Relaxed point defects in Y2Ti3O8Cl2 (Pbcn)

Each is one defect in a periodic cell, named by the atoms that it adds and removes. Nearby atoms may have rearranged, and its site needn't be the most stable one. Unless it was free, the lattice is the bulk crystal's, which may come from another functional.

Ti in place of one Cl atom (Cl15O64Ti25Y16, charge +4, atomic moments summing to 0.9 μB), loosely relaxed in r2SCAN:
120
Lattice="0 0 -9.8684 0 -11.2032 0 -14.9211 0 0" pbc="T T T"
Y -12.329 -9.735 -9.814
Cl -8.703 -6.781 -9.765
Y -9.883 -4.161 -9.765
Cl -13.637 -1.097 -9.682
O -1.099 -6.116 -9.555
O -1.222 -3.464 -9.584
O -6.318 -0.536 -9.576
O -6.211 -9.09 -9.511
Ti -12.496 -6.543 -9.293
Ti -9.807 -0.959 -9.224
O -3.883 -10.937 -9.119
O -3.516 -5.265 -8.986
Cl -0.139 -9.596 -8.764
O -3.251 -7.932 -8.729
Ti -14.882 -4.464 -8.723
O -4.208 -2.389 -8.714
Ti -7.45 -10.112 -8.616
O -10.668 -2.398 -8.607
O -11.714 -7.982 -8.547
O -11.36 -5.281 -8.317
O -11.064 -10.919 -8.207
Ti -2.42 -6.503 -8.054
Ti -5.099 -0.985 -8.076
O -13.788 -6.087 -7.753
O -13.651 -3.474 -7.766
O -8.708 -9.104 -7.749
O -8.607 -0.544 -7.698
Y -2.811 -9.783 -7.631
Cl -1.379 -1.12 -7.608
Cl -6.198 -6.747 -7.519
Y -5.015 -4.149 -7.535
Y -9.977 -7.167 -7.295
Cl -8.69 -4.561 -7.31
Y -12.23 -1.637 -7.332
O -6.36 -10.723 -7.109
O -1.141 -5.023 -7.106
O -6.26 -2.181 -7.081
O -1.151 -7.68 -6.938
Ti -9.878 -10.366 -6.766
Ti -12.434 -4.737 -6.843
O -4.001 -0.375 -6.589
Ti -14.72 -9.053 -6.49
O -3.492 -6.004 -6.517
O -4.239 -8.896 -6.255
Ti -0.047 -6.304 -6.204
O -3.393 -3.306 -6.218
Ti -7.465 -1.132 -6.166
O -10.753 -8.932 -6.119
O -11.562 -3.346 -6.118
O -11.433 -6.051 -5.841
Cl -13.833 -0.064 -5.83
O -10.948 -0.429 -5.722
Ti -5.122 -10.311 -5.589
O -13.75 -7.9 -5.479
Ti -2.504 -4.682 -5.52
O -8.654 -2.207 -5.263
O -8.59 -10.734 -5.236
Cl -1.488 -9.976 -5.154
O -13.769 -5.08 -5.249
Y -5 -7.121 -5.069
Y -2.615 -1.546 -5.112
Cl -6.242 -4.534 -5.043
Cl -8.733 -6.762 -4.847
Y -9.9 -4.142 -4.834
Y -12.045 -9.698 -4.561
O -6.262 -9.079 -4.589
O -1.138 -6.04 -4.61
O -1.24 -3.412 -4.595
O -6.339 -0.544 -4.646
Ti -12.469 -6.418 -4.275
Ti -9.818 -1.005 -4.262
O -3.954 -10.86 -4.124
O -3.551 -5.232 -4.035
O -3.328 -7.91 -3.79
O -4.159 -2.351 -3.761
Ti -7.474 -10.143 -3.72
Ti -0.031 -4.436 -3.654
O -11.621 -7.837 -3.583
O -10.773 -2.377 -3.644
O -11.407 -5.194 -3.386
O -10.91 -10.939 -3.231
Ti -2.425 -6.523 -3.104
Ti -5.065 -0.95 -3.136
O -8.684 -9.089 -2.816
O -13.81 -6.07 -2.825
O -13.677 -3.395 -2.827
O -8.553 -0.553 -2.757
Y -2.669 -9.683 -2.649
Cl -6.214 -6.762 -2.566
Y -5.016 -4.135 -2.598
Cl -1.254 -0.931 -2.559
Cl -13.655 -10.225 -2.405
Cl -8.691 -4.533 -2.384
Y -9.898 -7.124 -2.329
O -6.329 -10.714 -2.175
O -1.134 -5.091 -2.16
Y -12.285 -1.547 -2.214
O -1.239 -7.794 -2.117
O -6.231 -2.186 -2.144
Ti -9.776 -10.315 -1.765
Ti -12.503 -4.693 -1.823
O -3.952 -0.381 -1.661
O -3.502 -6.043 -1.586
O -4.145 -8.915 -1.268
Ti -0.005 -6.706 -1.278
O -3.352 -3.365 -1.311
O -10.732 -8.912 -1.189
Ti -7.433 -1.141 -1.248
O -11.572 -3.327 -1.15
O -11.387 -5.996 -0.917
O -10.94 -0.381 -0.808
Ti -5.093 -10.33 -0.686
Ti -2.423 -4.749 -0.649
O -13.61 -7.712 -0.515
O -8.654 -2.176 -0.356
O -8.562 -10.72 -0.284
O -13.771 -5.074 -0.342
Y -2.629 -1.633 -0.192
Y -4.97 -7.131 -0.134
Cl -6.23 -4.543 -0.112

Ti in place of one Y atom (Cl16O64Ti25Y15, charge +1), loosely relaxed in r2SCAN:
120
Lattice="0 0 -9.8684 0 -11.2032 0 -14.9211 0 0" pbc="T T T"
Cl -13.637 -1.119 -9.761
Cl -8.757 -6.714 -9.746
Y -10.014 -4.087 -9.724
O -1.12 -6.124 -9.562
O -6.333 -0.517 -9.569
Ti -11.947 -9.465 -9.492
O -6.244 -9.051 -9.531
O -1.22 -3.456 -9.52
Ti -12.594 -6.461 -9.278
Ti -9.81 -0.931 -9.253
O -3.959 -10.82 -8.994
O -3.512 -5.225 -8.998
Ti -7.467 -10.093 -8.651
O -3.319 -7.915 -8.69
O -4.142 -2.309 -8.686
O -11.585 -7.955 -8.589
Ti -0.036 -4.511 -8.617
O -10.789 -2.253 -8.561
O -10.9 -10.579 -8.467
O -11.406 -5.272 -8.267
Ti -2.417 -6.515 -8.045
Ti -5.046 -0.906 -8.046
O -8.653 -9.017 -7.723
O -13.788 -6.143 -7.704
O -13.715 -3.481 -7.727
O -8.618 -0.483 -7.702
Cl -13.559 -10.047 -7.488
Y -2.53 -9.696 -7.541
Cl -6.213 -6.691 -7.516
Y -4.926 -4.095 -7.532
Cl -1.235 -1.088 -7.51
Cl -8.734 -4.489 -7.283
Y -12.494 -1.558 -7.301
Y -9.953 -7.063 -7.226
O -6.345 -10.694 -7.098
O -1.224 -7.756 -7.065
O -1.129 -5.094 -7.092
O -6.257 -2.15 -7.071
Ti -9.809 -10.232 -6.712
Ti -12.518 -4.726 -6.747
O -3.515 -5.979 -6.529
O -3.955 -0.375 -6.528
O -4.167 -8.887 -6.225
Ti -0.013 -6.714 -6.165
O -3.307 -3.287 -6.219
Ti -7.445 -1.09 -6.18
O -10.78 -8.86 -6.115
O -11.626 -3.304 -6.128
O -10.97 -0.365 -5.919
O -11.407 -5.992 -5.79
Ti -5.064 -10.29 -5.58
Ti -2.418 -4.695 -5.569
O -13.701 -7.766 -5.277
O -8.694 -2.128 -5.283
O -8.613 -10.644 -5.232
O -13.793 -5.108 -5.232
Cl -1.243 -10.095 -5.07
Y -4.939 -7.102 -5.061
Y -2.524 -1.504 -5.069
Cl -6.205 -4.494 -5.045
Cl -13.668 -1.066 -4.856
Y -12.446 -9.695 -4.812
Cl -8.719 -6.701 -4.798
Y -10.007 -4.09 -4.793
O -6.259 -9.047 -4.579
O -1.131 -6.128 -4.628
O -1.217 -3.462 -4.588
O -6.357 -0.501 -4.63
Ti -9.908 -0.922 -4.362
Ti -12.527 -6.533 -4.277
O -3.957 -10.821 -4.066
O -3.512 -5.226 -4.057
O -3.317 -7.92 -3.755
O -4.153 -2.308 -3.758
Ti -7.472 -10.081 -3.679
Ti -0.011 -4.52 -3.7
O -10.817 -2.295 -3.681
O -11.616 -7.932 -3.621
O -10.975 -10.809 -3.384
O -11.415 -5.232 -3.338
Ti -2.413 -6.523 -3.11
Ti -5.05 -0.901 -3.121
O -8.73 -9.063 -2.762
O -13.792 -6.137 -2.763
O -13.707 -3.461 -2.807
O -8.623 -0.51 -2.777
Y -2.517 -9.708 -2.599
Cl -6.209 -6.695 -2.57
Y -4.931 -4.094 -2.601
Cl -1.256 -1.098 -2.595
Cl -13.595 -10.104 -2.303
Y -10.011 -7.123 -2.324
Cl -8.754 -4.512 -2.332
Y -12.445 -1.481 -2.316
O -6.352 -10.69 -2.161
O -1.115 -5.114 -2.152
O -1.22 -7.773 -2.131
O -6.253 -2.148 -2.136
Ti -9.891 -10.402 -1.873
Ti -12.516 -4.683 -1.849
O -3.511 -5.984 -1.594
O -3.959 -0.382 -1.598
O -4.151 -8.891 -1.294
O -3.301 -3.295 -1.293
Ti -0.002 -6.746 -1.235
O -11.612 -3.301 -1.178
Ti -7.434 -1.087 -1.238
O -10.861 -8.986 -1.037
O -11.432 -6.005 -0.871
O -10.88 -0.51 -0.94
Ti -5.046 -10.29 -0.641
Ti -2.408 -4.704 -0.647
O -8.58 -10.682 -0.316
O -13.667 -7.765 -0.32
O -13.773 -5.105 -0.284
O -8.661 -2.15 -0.308
Cl -1.286 -10.131 -0.124
Y -4.935 -7.107 -0.136
Cl -6.209 -4.501 -0.108
Y -2.516 -1.504 -0.14
